Relaxed crystal structures

K2MgMo2O8·2H2O (P-1), relaxed in r2SCAN:
{"group": "P-1", "cell": {"a": 5.863, "b": 6.483, "c": 7.698, "alpha": 110.86, "beta": 96.31, "gamma": 109.24}, "sites": [["K", "2i", 0.3382, 0.7106, 0.2426], ["Mg", "1a", 0, 0, 0], ["Mo", "2i", 0.3281, 0.6634, 0.7618], ["O", "2i", 0.0514, 0.9856, 0.2672], ["O", "2i", 0.1009, 0.7056, 0.8916], ["O", "2i", 0.2377, 0.3508, 0.6252], ["O", "2i", 0.3549, 0.8133, 0.6131], ["O", "2i", 0.3782, 0.2321, 0.0724], ["H", "2i", 0.0746, 0.1319, 0.7039], ["H", "2i", 0.1231, 0.1312, 0.3889]]}

K2Mo4O13 (P-1), relaxed in r2SCAN:
{"group": "P-1", "cell": {"a": 8.047, "b": 8.356, "c": 11.039, "alpha": 119.1, "beta": 62.3, "gamma": 109.44}, "sites": [["K", "2i", 0.6904, 0.4277, 0.6881], ["K", "2i", 0.7438, 0.8519, 0.5674], ["Mo", "2i", 0.1875, 0.0453, 0.0501], ["Mo", "2i", 0.7733, 0.9937, 0.2929], ["Mo", "2i", 0.776, 0.3787, 0.2729], ["Mo", "2i", 0.1719, 0.653, 0.0615], ["O", "2i", 0.9641, 0.1507, 0.1358], ["O", "2i", 0.2878, 0.8084, -0.0561], ["O", "2i", 0.9754, 0.8596, 0.1454], ["O", "2i", 0.3196, 0.1239, 0.9076], ["O", "2i", 0.2847, 0.1726, 0.1837], ["O", "2i", 0.8677, 0.1177, 0.4307], ["O", "2i", 0.5966, 0.8395, 0.3563], ["O", "2i", 0.6404, 0.184, 0.3377], ["O", "2i", 0.897, 0.5094, 0.3918], ["O", "2i", 0.5873, 0.4897, 0.3454], ["O", "2i", 0.9507, 0.482, 0.119], ["O", "2i", 0.2044, 0.7844, 0.2279], ["O", "2i", 0.3464, 0.5179, -0.0412]]}

K4CrMoO8 (P21/m), relaxed in r2SCAN:
{"group": "P2_1/m", "cell": {"a": 7.707, "b": 6.049, "c": 10.515, "beta": 90.25}, "sites": [["K", "2e", 0.6683, 0.25, 0.4328], ["K", "2e", 1.0032, 0.25, 0.6996], ["K", "2e", 0.1566, 0.25, 0.0826], ["K", "2e", 0.5025, 0.25, 0.7892], ["Cr", "2e", 0.2231, 0.25, 0.4165], ["Mo", "2e", 0.7129, 0.25, 0.0831], ["O", "2e", 0.0124, 0.25, 0.4321], ["O", "2e", 0.318, 0.25, 0.5573], ["O", "4f", 0.2841, 0.0277, 0.3388], ["O", "2e", 0.4863, 0.25, 0.0608], ["O", "2e", 0.8217, 0.25, 0.9342], ["O", "4f", 0.7781, 0.014, 0.1697]]}

KLaMgMoO6 (P21/m), relaxed in r2SCAN:
{"group": "P2_1/m", "cell": {"a": 5.584, "b": 5.556, "c": 7.997, "beta": 90.3}, "sites": [["La", "2e", 0.7535, 0.25, 0.0011], ["K", "2e", 0.7551, 0.25, 0.5006], ["Mg", "2e", 0.2541, 0.25, 0.2499], ["Mo", "2e", 0.2433, 0.25, 0.7406], ["O", "2e", 0.1903, 0.25, 0.997], ["O", "2e", 0.2836, 0.25, 0.5153], ["O", "4f", 0.51, 0.5112, 0.2058], ["O", "4f", 0.9876, 0.9929, 0.2544]]}

KLaMgMoO6 (F-43m), relaxed in r2SCAN:
{"group": "F-43m", "cell": {"a": 7.88}, "sites": [["Mo", "4a", 0, 0, 0], ["Mg", "4b", 0.5, 0.5, 0.5], ["K", "4c", 0.25, 0.25, 0.25], ["La", "4d", 0.75, 0.75, 0.75], ["O", "24f", 0.242, 0, 0]]}

KVMoO6 (Pnma), relaxed in r2SCAN:
{"group": "Pnma", "cell": {"a": 10.82, "b": 6.789, "c": 6.881}, "sites": [["K", "4b", 0, 0, 0.5], ["V", "4c", 0.8492, 0.25, 0.0239], ["Mo", "4c", 0.1601, 0.25, 0.0397], ["O", "4c", 0.2158, 0.25, 0.354], ["O", "4c", 0.3124, 0.25, 0.9766], ["O", "4c", 0.9672, 0.25, 0.1808], ["O", "4c", 0.0877, 0.25, 0.817], ["O", "8d", 0.1441, 0.5264, 0.1069]]}

KVMoO6 (Cm), relaxed in r2SCAN:
{"group": "Cm", "cell": {"a": 9.377, "b": 3.673, "c": 7.928, "beta": 106.32}, "sites": [["K", "2a", 0, 0, 0], ["V", "2a", 0.1798, 0, 0.6515], ["Mo", "2a", 0.8238, 0, 0.4005], ["O", "2a", 0.0084, 0, 0.671], ["O", "2a", 0.2859, 0, 0.8518], ["O", "2a", 0.3118, 0, 0.4706], ["O", "2a", 0.9849, 0, 0.3369], ["O", "2a", 0.6902, 0, 0.2023], ["O", "2a", 0.6958, 0, 0.5834]]}
